Relaxed structures from a DFT study of Ga on In's site at the antiphase boundary on (110) in InP (F-43m)

They can include metastable forms and reference structures, such as a clean host or a free molecule. Learned potentials proposed many of the starting structures, and made any amorphous part.

A guest at one site (GaIn95P96), relaxed in r2SCAN:
192
Lattice="0 11.8138 0 -12.5304 0 0 0 0 33.4291" pbc="T T T"
P -8.359 4.768 1.012
P -4.171 4.768 1.012
P 0 4.764 1.007
P -8.35 10.661 1.003
P -4.18 10.661 1.003
P 0 10.668 1.037
In -10.443 3.286 1.081
In -6.265 3.296 1.085
In -2.087 3.286 1.082
In -10.442 9.19 1.088
In -6.265 9.179 1.087
In -2.087 9.19 1.088
In -8.351 0.335 3.075
In -4.179 0.335 3.075
In 0 0.331 3.123
In -8.37 6.239 3.101
In -4.16 6.239 3.101
In 0 6.242 3.088
P -10.441 1.804 3.172
P -6.265 1.811 3.174
P -2.088 1.804 3.172
P -10.454 7.734 3.2
P -6.265 7.697 3.185
P -2.076 7.734 3.2
P -8.349 10.673 5.148
P -4.181 10.673 5.148
P -8.372 4.745 5.166
P -4.158 4.745 5.166
P 0 4.761 5.158
In -10.462 3.266 5.285
In -6.265 3.301 5.273
In -2.067 3.266 5.285
In -10.459 9.244 5.293
In -6.265 9.202 5.268
In -2.071 9.243 5.293
P 0 10.768 5.284
In -8.374 0.178 7.328
In -4.156 0.178 7.328
Ga 0 0.216 7.318
P -10.545 1.637 7.347
P -1.985 1.637 7.348
In -8.362 6.095 7.332
In -4.168 6.095 7.332
In 0.001 6.098 7.332
P -6.265 1.714 7.351
P -10.444 7.641 7.351
P -6.265 7.623 7.352
P -2.086 7.641 7.351
P -10.467 2.665 9.319
P -6.265 2.701 9.338
P -2.062 2.665 9.319
In -8.371 4.216 9.342
In -4.158 4.216 9.342
P -10.468 8.648 9.327
P -6.264 8.605 9.341
P -2.061 8.648 9.327
In 0.001 10.251 9.262
In 0.001 4.235 9.357
In -8.351 10.146 9.366
In -4.177 10.146 9.366
In -10.446 1.125 11.429
In -6.265 1.128 11.428
In -2.083 1.125 11.429
In -6.265 7.013 11.415
In -10.452 7.053 11.408
In -2.077 7.053 11.408
P -8.371 5.563 11.518
P -4.158 5.563 11.518
P 0.001 5.569 11.533
P -8.353 11.476 11.543
P -4.176 11.476 11.543
P 0.001 11.471 11.512
P -10.442 2.625 13.519
P -6.264 2.633 13.516
P -2.087 2.624 13.518
P -10.441 8.528 13.516
P -6.265 8.516 13.51
P -2.088 8.528 13.516
In -8.357 4.105 13.607
In -4.171 4.104 13.607
In 0.001 4.101 13.613
In -8.349 9.999 13.615
In -4.18 9.998 13.614
In 0.001 10.001 13.594
In -10.441 1.145 15.613
In -2.088 1.145 15.613
In -6.264 1.152 15.612
In -10.442 7.055 15.615
In -6.264 7.053 15.616
In -2.087 7.054 15.616
P -8.354 5.578 15.691
P -4.175 5.578 15.691
P 0.001 5.578 15.694
P -8.35 11.484 15.69
P -4.179 11.484 15.69
P 0.001 11.482 15.678
P -10.442 2.622 17.706
P -6.265 2.625 17.707
P -2.087 2.622 17.706
P -10.441 8.533 17.707
P -6.264 8.531 17.707
P -2.088 8.533 17.707
In -8.354 4.1 17.783
In -4.175 4.1 17.783
In 0.001 4.099 17.785
In -8.352 10.009 17.784
In -4.177 10.009 17.784
In 0.001 10.009 17.776
In -10.442 1.143 19.786
In -6.265 1.144 19.786
In -2.088 1.143 19.786
In -6.265 7.05 19.785
In -10.442 7.051 19.785
In -2.087 7.051 19.786
P -8.354 5.575 19.882
P -4.175 5.575 19.882
P 0.001 5.575 19.883
P -8.353 11.482 19.883
P -4.176 11.483 19.883
P 0.001 11.481 19.879
P -10.442 2.614 21.865
P -6.265 2.615 21.865
P -2.087 2.614 21.865
P -10.441 8.521 21.865
P -6.265 8.52 21.864
P -2.088 8.521 21.865
In -8.354 4.081 21.979
In -4.176 4.082 21.978
In 0.001 4.082 21.979
In -8.353 9.988 21.979
In -4.177 9.988 21.979
In 0.001 9.989 21.978
In -10.442 1.289 24.047
In -6.265 1.29 24.047
In -2.088 1.289 24.047
In -10.442 7.197 24.047
In -6.265 7.196 24.047
In -2.088 7.197 24.047
P -8.353 5.658 24.068
P -4.176 5.658 24.068
P 0.001 5.658 24.068
P -8.353 11.565 24.068
P -4.176 11.565 24.068
P 0.001 11.564 24.07
In -10.442 3.142 26.082
In -6.265 3.143 26.082
In -2.088 3.142 26.082
P -8.354 4.681 26.061
P -4.176 4.681 26.061
P 0 4.681 26.061
In -10.442 9.049 26.083
In -6.265 9.048 26.082
In -2.088 9.049 26.083
P -8.353 10.587 26.061
P -4.177 10.587 26.061
P 0 10.587 26.063
In -8.353 0.351 28.149
In -4.177 0.351 28.149
In 0 0.349 28.156
In -8.354 6.257 28.151
In -4.175 6.257 28.151
In 0 6.258 28.15
P -10.442 1.817 28.264
P -6.265 1.818 28.264
P -2.088 1.817 28.264
P -10.442 7.726 28.266
P -6.265 7.724 28.264
P -2.088 7.726 28.266
P -8.355 4.762 30.247
P -4.175 4.762 30.247
P 0 4.762 30.246
P -8.352 10.671 30.245
P -4.177 10.671 30.245
In -10.442 3.286 30.343
In -6.265 3.289 30.342
In -2.087 3.286 30.343
In -10.442 9.197 30.345
In -6.265 9.195 30.342
In -2.088 9.197 30.345
P 0 10.673 30.258
In -8.35 0.331 32.344
In -4.179 0.331 32.344
In -8.355 6.239 32.345
In -4.174 6.239 32.345
In 0 6.239 32.343
In 0 0.329 32.364
P -10.441 1.805 32.422
P -6.265 1.813 32.424
P -2.089 1.805 32.422
P -10.443 7.716 32.423
P -6.265 7.711 32.418
P -2.087 7.716 32.423

A guest at one site (GaIn95P96), relaxed in r2SCAN:
192
Lattice="0 11.8138 0 -12.5304 0 0 0 0 33.4291" pbc="T T T"
P -8.354 4.754 1.008
P -4.177 4.758 1.002
P 0.001 4.754 1.008
P -4.177 10.647 1.016
P -12.521 10.684 1.03
P -8.363 10.684 1.03
In -10.442 3.284 1.129
In -6.264 3.282 1.079
In -2.089 3.282 1.079
In -10.442 9.194 1.089
In -6.282 9.186 1.104
In -2.071 9.186 1.104
In -4.177 0.332 3.079
In -12.513 0.366 3.107
In -8.371 0.366 3.107
In -12.506 6.203 3.106
In -8.378 6.203 3.106
In -4.177 6.232 3.084
P -6.263 1.809 3.176
P -2.091 1.809 3.176
P -10.442 7.709 3.18
P -6.282 7.683 3.19
P -2.071 7.683 3.19
P -10.442 1.884 3.3
P -4.177 10.669 5.149
P -12.413 4.677 5.158
P -8.471 4.677 5.158
P -4.177 4.752 5.154
P -8.351 10.672 5.152
P -0.003 10.672 5.152
Ga -10.442 3.309 5.254
In -6.295 3.3 5.27
In -2.059 3.3 5.27
In -10.442 9.212 5.265
In -6.265 9.204 5.262
In -2.088 9.204 5.262
P -10.442 1.812 7.225
In -12.501 0.224 7.306
In -8.383 0.224 7.306
In -4.177 0.186 7.327
In -12.511 6.073 7.309
In -8.373 6.074 7.31
In -4.177 6.092 7.325
P -10.442 7.632 7.346
P -6.276 7.616 7.331
P -2.078 7.616 7.331
P -6.265 1.724 7.352
P -2.088 1.724 7.353
P -10.442 2.715 9.271
P -6.264 2.705 9.342
P -2.09 2.705 9.342
P -10.442 8.613 9.335
P -6.283 8.611 9.317
P -2.07 8.612 9.317
In -4.177 10.134 9.347
In -12.516 10.169 9.338
In -8.368 10.169 9.339
In -8.35 4.245 9.357
In -4.177 4.245 9.362
In -0.004 4.245 9.357
In -10.442 1.134 11.381
In -6.262 1.125 11.423
In -2.092 1.125 11.423
In -10.442 7.037 11.422
In -6.272 7.043 11.415
In -2.082 7.043 11.415
P -8.355 5.569 11.537
P -4.177 5.581 11.536
P 0.001 5.569 11.537
P -12.529 11.478 11.529
P -8.355 11.478 11.529
P -4.177 11.465 11.53
P -10.442 2.619 13.494
P -6.263 2.623 13.516
P -2.091 2.623 13.517
P -10.442 8.531 13.518
P -6.268 8.532 13.516
P -2.086 8.532 13.516
In -8.354 4.095 13.612
In -4.177 4.104 13.612
In 0.001 4.095 13.612
In -12.528 10.009 13.61
In -8.356 10.009 13.61
In -4.177 10.003 13.614
In -10.442 1.15 15.602
In -6.264 1.149 15.616
In -2.09 1.149 15.616
In -10.442 7.054 15.616
In -6.267 7.055 15.614
In -2.086 7.055 15.614
P -8.354 5.576 15.692
P -4.177 5.581 15.693
P 0.001 5.576 15.691
P -8.354 11.488 15.69
P -4.177 11.485 15.693
P 0 11.488 15.69
P -10.442 2.623 17.702
P -6.265 2.625 17.709
P -2.089 2.625 17.709
P -10.442 8.532 17.708
P -6.266 8.532 17.708
P -2.087 8.532 17.708
In -8.354 4.1 17.785
In -4.177 4.102 17.786
In 0.001 4.1 17.785
In -8.354 10.009 17.783
In -4.177 10.007 17.785
In 0.001 10.009 17.784
In -10.442 1.145 19.785
In -6.265 1.144 19.788
In -2.089 1.144 19.788
In -10.442 7.051 19.788
In -6.266 7.051 19.787
In -2.087 7.051 19.788
P -8.354 5.575 19.885
P -4.177 5.577 19.885
P 0.001 5.575 19.885
P -8.354 11.483 19.884
P -4.177 11.482 19.885
P 0 11.483 19.884
P -10.442 2.613 21.867
P -6.265 2.614 21.867
P -2.089 2.614 21.867
P -10.442 8.521 21.868
P -6.266 8.521 21.867
P -2.088 8.521 21.867
In -8.354 4.081 21.982
In -4.177 4.082 21.981
In 0 4.081 21.982
In -8.354 9.989 21.981
In -4.177 9.987 21.982
In 0 9.989 21.982
In -10.442 1.29 24.052
In -6.264 1.289 24.05
In -2.089 1.289 24.05
P -8.354 5.657 24.072
P -4.177 5.659 24.071
P 0.001 5.657 24.072
In -10.442 7.196 24.051
In -6.266 7.197 24.051
In -2.087 7.196 24.051
P -8.354 11.565 24.072
P -4.177 11.563 24.071
P 0 11.565 24.072
In -10.442 3.14 26.093
In -6.264 3.142 26.085
In -2.089 3.142 26.085
P -8.353 4.679 26.065
P -4.177 4.682 26.064
P 0 4.679 26.065
In -10.442 9.049 26.086
In -6.266 9.048 26.087
In -2.087 9.048 26.087
P -8.354 10.589 26.066
P -4.177 10.586 26.065
P 0.001 10.589 26.066
In -4.176 0.349 28.154
In -8.354 0.352 28.156
In 0.001 0.352 28.156
In -8.354 6.254 28.155
In -4.176 6.258 28.153
In 0.001 6.254 28.155
P -10.442 1.819 28.28
P -6.264 1.818 28.268
P -2.089 1.818 28.268
P -10.442 7.723 28.268
P -6.267 7.723 28.27
P -2.086 7.723 28.27
P -4.177 10.665 30.248
In -6.262 3.287 30.348
In -2.091 3.287 30.348
P -8.353 4.76 30.253
P -4.177 4.767 30.252
P 0 4.76 30.253
In -10.442 9.194 30.345
In -6.267 9.194 30.348
In -2.086 9.194 30.348
P -12.529 10.671 30.252
P -8.355 10.671 30.252
In -10.442 3.284 30.367
In -12.529 6.238 32.349
In -8.355 6.238 32.349
In -4.177 6.247 32.349
In -12.528 0.329 32.354
In -8.355 0.329 32.354
In -4.177 0.317 32.352
P -6.262 1.799 32.422
P -2.091 1.799 32.422
P -10.442 7.717 32.426
P -6.27 7.719 32.431
P -2.083 7.719 32.431
P -10.442 1.807 32.456

A guest at one site (GaIn95P96), relaxed in r2SCAN:
192
Lattice="0 11.8138 0 -12.5304 0 0 0 0 33.4291" pbc="T T T"
P -8.372 4.735 1.015
P -4.157 4.735 1.015
P 0.001 4.755 1.002
P -8.351 10.666 1.001
P -4.179 10.666 1.001
In -10.465 3.25 1.098
In -6.265 3.282 1.082
In -2.065 3.25 1.098
In -10.462 9.227 1.107
In -6.265 9.187 1.083
In -2.067 9.227 1.107
P 0.001 10.76 1.133
In -8.381 0.334 3.075
In -4.149 0.334 3.075
Ga 0.001 0.333 3.088
In -8.359 6.234 3.078
In -4.171 6.234 3.078
In 0.001 6.241 3.074
P -10.558 1.716 3.168
P -1.972 1.716 3.168
P -6.265 1.796 3.171
P -10.443 7.716 3.176
P -6.265 7.702 3.174
P -2.086 7.715 3.176
P 0.001 10.764 5.033
P -8.373 4.738 5.136
P -4.157 4.738 5.136
P 0 4.766 5.146
P -8.349 10.678 5.15
P -4.18 10.678 5.149
In -10.467 3.265 5.239
In -2.062 3.265 5.239
In -10.462 9.248 5.239
In -2.067 9.248 5.239
In -6.265 3.299 5.257
In -6.265 9.204 5.262
In -8.35 0.189 7.33
In -4.18 0.189 7.33
In 0 0.182 7.278
P -10.443 1.719 7.346
P -6.265 1.73 7.348
P -2.087 1.719 7.346
In -8.373 6.093 7.306
In -4.156 6.093 7.306
In 0.001 6.102 7.321
P -6.265 7.615 7.335
P -10.451 7.654 7.325
P -2.078 7.654 7.325
P -10.444 2.704 9.333
P -6.265 2.717 9.335
P -2.085 2.704 9.333
P -10.443 8.612 9.328
P -6.265 8.597 9.327
P -2.087 8.612 9.328
In 0 10.149 9.328
In -8.36 4.249 9.352
In -4.169 4.249 9.352
In 0.001 4.246 9.354
In -8.349 10.143 9.355
In -4.18 10.143 9.355
In -10.441 1.127 11.42
In -6.265 1.133 11.421
In -2.089 1.127 11.42
In -10.443 7.036 11.419
In -6.265 7.032 11.423
In -2.087 7.036 11.419
P -8.355 5.568 11.537
P -4.174 5.568 11.537
P 0.001 5.567 11.538
P -8.351 11.474 11.535
P -4.179 11.474 11.535
P 0.001 11.473 11.516
P -10.442 2.62 13.518
P -6.265 2.623 13.52
P -2.088 2.62 13.518
P -10.441 8.531 13.515
P -6.265 8.528 13.518
P -2.088 8.531 13.515
In -8.355 4.097 13.615
In -4.175 4.096 13.615
In 0 4.096 13.615
In -8.352 10.005 13.615
In -4.177 10.005 13.615
In 0 10.007 13.602
In -10.442 1.146 15.617
In -6.265 1.148 15.619
In -2.088 1.146 15.617
In -10.442 7.056 15.615
In -6.265 7.054 15.617
In -2.087 7.056 15.615
P -8.354 5.578 15.694
P -4.175 5.578 15.694
P 0 5.578 15.693
P -8.353 11.485 15.695
P -4.177 11.485 15.695
P 0 11.483 15.687
P -10.442 2.624 17.71
P -6.265 2.626 17.711
P -2.087 2.624 17.71
P -10.442 8.532 17.71
P -6.265 8.531 17.711
P -2.088 8.531 17.71
In -8.354 4.101 17.787
In -4.176 4.101 17.787
In 0 4.101 17.787
In -8.353 10.007 17.788
In -4.177 10.007 17.788
In 0 10.008 17.784
In -10.442 1.144 19.79
In -6.265 1.145 19.79
In -2.088 1.144 19.79
In -10.442 7.052 19.79
In -6.265 7.05 19.79
In -2.088 7.052 19.79
P -8.354 5.576 19.887
P -4.176 5.576 19.887
P 0 5.576 19.887
P -8.353 11.483 19.887
P -4.177 11.483 19.887
P 0 11.482 19.886
P -10.442 2.614 21.869
P -6.265 2.616 21.869
P -2.087 2.614 21.869
P -10.442 8.522 21.87
P -6.265 8.521 21.869
P -2.088 8.522 21.87
In -8.354 4.082 21.984
In -4.176 4.082 21.984
In 0.001 4.082 21.984
In -8.353 9.989 21.984
In -4.177 9.989 21.984
In 0.001 9.99 21.986
In -10.442 1.29 24.053
In -6.265 1.291 24.052
In -2.088 1.29 24.052
P -8.354 5.659 24.074
P -4.176 5.659 24.074
P 0 5.659 24.073
In -10.442 7.199 24.053
In -6.265 7.197 24.052
In -2.088 7.199 24.053
P -8.353 11.566 24.072
P -4.177 11.566 24.072
P 0 11.565 24.08
In -10.442 3.142 26.088
In -6.265 3.144 26.087
In -2.087 3.142 26.088
P -8.354 4.682 26.067
P -4.175 4.682 26.067
P 0 4.682 26.066
In -10.442 9.052 26.089
In -6.265 9.051 26.087
In -2.088 9.052 26.089
P -8.352 10.59 26.066
P -4.177 10.59 26.066
P 0 10.59 26.075
In 0.001 0.349 28.174
In -8.35 0.352 28.156
In -4.179 0.352 28.156
In -8.355 6.259 28.156
In -4.174 6.259 28.156
In 0 6.26 28.153
P -10.441 1.817 28.271
P -6.265 1.825 28.272
P -2.088 1.817 28.271
P -10.443 7.728 28.272
P -6.265 7.723 28.267
P -2.086 7.728 28.272
P -8.35 10.665 30.247
P -4.179 10.665 30.247
In -10.443 3.291 30.346
In -6.265 3.301 30.349
In -2.087 3.291 30.346
P -8.358 4.772 30.257
P -4.171 4.772 30.257
P 0.001 4.768 30.251
P 0.001 10.674 30.282
In -10.443 9.196 30.353
In -6.265 9.184 30.351
In -2.086 9.196 30.353
In -8.351 0.331 32.34
In -4.178 0.331 32.34
In 0.001 6.245 32.348
In 0.001 0.333 32.391
P -10.44 1.804 32.418
P -6.265 1.808 32.418
P -2.089 1.804 32.419
In -8.37 6.238 32.365
In -4.159 6.238 32.365
P -10.453 7.735 32.445
P -6.265 7.698 32.431
P -2.077 7.735 32.445

A guest at one site (GaIn95P96), relaxed in r2SCAN:
192
Lattice="0 11.8138 0 -12.5304 0 0 0 0 33.4291" pbc="T T T"
P -12.414 4.666 1
P -8.469 4.666 1.001
P -4.177 4.746 1
P -8.354 10.663 0.999
P -4.176 10.652 0.999
P 0.001 10.663 0.999
Ga -10.441 3.284 1.06
In -6.293 3.282 1.076
In -2.061 3.282 1.076
In -10.441 9.189 1.078
In -6.269 9.182 1.077
In -2.083 9.181 1.077
In -12.509 0.37 3.045
In -8.375 0.369 3.046
P -10.442 1.9 3.032
In -4.177 0.329 3.069
In -12.505 6.203 3.053
In -8.378 6.203 3.054
In -4.176 6.237 3.071
P -6.263 1.807 3.17
P -2.09 1.807 3.17
P -10.442 7.709 3.17
P -6.284 7.687 3.158
P -2.068 7.687 3.158
P -4.176 4.769 5.149
P 0 4.765 5.15
P -12.518 10.699 5.122
P -8.365 10.699 5.122
P -4.176 10.66 5.137
In -10.442 3.299 5.214
P -8.353 4.764 5.151
In -6.282 9.211 5.239
In -2.07 9.211 5.239
In -6.263 3.301 5.263
In -2.089 3.302 5.263
In -10.442 9.217 5.255
In -12.529 0.186 7.318
In -8.354 0.186 7.318
In -4.176 0.179 7.318
P -10.442 1.724 7.319
P -6.263 1.722 7.345
P -2.089 1.722 7.345
In -12.529 6.1 7.325
In -8.355 6.101 7.325
In -4.176 6.106 7.323
P -10.442 7.641 7.344
P -6.269 7.642 7.338
P -2.084 7.642 7.338
P -10.442 2.704 9.315
P -6.263 2.705 9.335
P -2.09 2.704 9.335
P -10.442 8.613 9.339
P -6.266 8.612 9.335
P -2.086 8.612 9.335
In -8.353 4.243 9.354
In -4.176 4.248 9.355
In 0 4.242 9.354
In -4.176 10.149 9.359
In -8.353 10.151 9.357
In 0.001 10.151 9.357
In -10.441 1.133 11.415
In -6.264 1.131 11.426
In -2.089 1.131 11.426
In -10.442 7.034 11.425
In -6.266 7.035 11.423
In -2.086 7.035 11.424
P -8.354 5.565 11.538
P -4.176 5.569 11.54
P 0.001 5.565 11.538
P -8.353 11.479 11.538
P -4.176 11.476 11.54
P 0.001 11.479 11.538
P -10.441 2.623 13.517
P -6.264 2.624 13.523
P -2.088 2.624 13.523
P -10.441 8.53 13.52
P -6.266 8.53 13.52
P -2.087 8.53 13.52
In -8.353 4.098 13.619
In -4.176 4.099 13.619
In 0.001 4.098 13.618
In -8.354 10.007 13.616
In -4.176 10.004 13.618
In 0.001 10.007 13.616
In -10.441 1.149 15.618
In -6.264 1.148 15.621
In -2.088 1.148 15.621
In -10.441 7.056 15.62
In -6.265 7.056 15.62
In -2.087 7.056 15.62
P -8.353 5.579 15.698
P -4.176 5.58 15.698
P 0.001 5.579 15.697
P -8.353 11.486 15.697
P -4.176 11.485 15.697
P 0.001 11.486 15.697
P -10.441 2.625 17.715
P -6.264 2.626 17.714
P -2.088 2.626 17.714
P -10.441 8.533 17.714
P -6.265 8.533 17.714
P -2.087 8.533 17.714
In -8.353 4.102 17.791
In -4.176 4.103 17.791
In 0.001 4.102 17.791
In -8.353 10.01 17.791
In -4.176 10.008 17.791
In 0.001 10.01 17.791
In -10.441 1.146 19.796
In -6.264 1.145 19.793
In -2.088 1.145 19.793
In -10.441 7.052 19.794
In -6.265 7.052 19.794
In -2.087 7.052 19.794
P -8.353 5.576 19.891
P -4.176 5.578 19.89
P 0.001 5.576 19.891
P -8.353 11.484 19.891
P -4.176 11.483 19.89
P 0.001 11.484 19.891
P -10.441 2.614 21.878
P -6.264 2.615 21.871
P -2.088 2.615 21.871
P -10.441 8.522 21.873
P -6.265 8.522 21.873
P -2.087 8.522 21.874
In -8.353 4.082 21.987
In -4.176 4.083 21.986
In 0.001 4.082 21.987
In -12.529 9.991 21.988
In -8.353 9.991 21.988
In -4.176 9.989 21.987
In -10.441 1.293 24.065
In -6.263 1.292 24.054
In -2.089 1.291 24.054
P -12.529 5.655 24.078
P -8.354 5.655 24.078
P -4.176 5.66 24.076
In -10.441 7.195 24.055
In -6.266 7.196 24.056
In -2.086 7.196 24.056
P -8.353 11.568 24.078
P -4.176 11.565 24.076
P 0.001 11.568 24.078
In -10.441 3.139 26.11
In -6.261 3.144 26.09
In -2.091 3.143 26.09
P -8.353 4.68 26.072
P -4.176 4.687 26.071
P 0 4.68 26.072
In -10.441 9.05 26.088
In -6.267 9.05 26.091
In -2.085 9.049 26.091
P -12.529 10.589 26.07
P -8.354 10.589 26.07
P -4.176 10.584 26.067
In -12.529 0.348 28.162
In -8.354 0.349 28.162
In -4.176 0.337 28.161
In -12.529 6.259 28.157
In -8.354 6.259 28.157
In -4.176 6.268 28.158
P -10.441 1.816 28.299
P -6.262 1.81 28.268
P -2.091 1.81 28.268
P -10.441 7.728 28.272
P -6.27 7.731 28.277
P -2.082 7.731 28.277
P -8.353 4.757 30.246
P -4.176 4.761 30.243
P 0 4.757 30.246
In -6.263 3.286 30.34
In -2.089 3.286 30.341
P -12.52 10.687 30.271
P -8.362 10.687 30.271
P -4.176 10.65 30.257
In -10.442 3.288 30.383
In -10.442 9.199 30.351
In -6.282 9.191 30.365
In -2.071 9.191 30.365
In -4.176 0.324 32.343
In -4.176 6.231 32.345
In -12.511 0.363 32.368
In -8.373 0.364 32.367
P -6.261 1.805 32.417
P -2.091 1.805 32.417
In -12.507 6.201 32.363
In -8.376 6.201 32.363
P -10.442 7.707 32.421
P -6.282 7.683 32.431
P -2.07 7.683 32.43
P -10.442 1.888 32.532
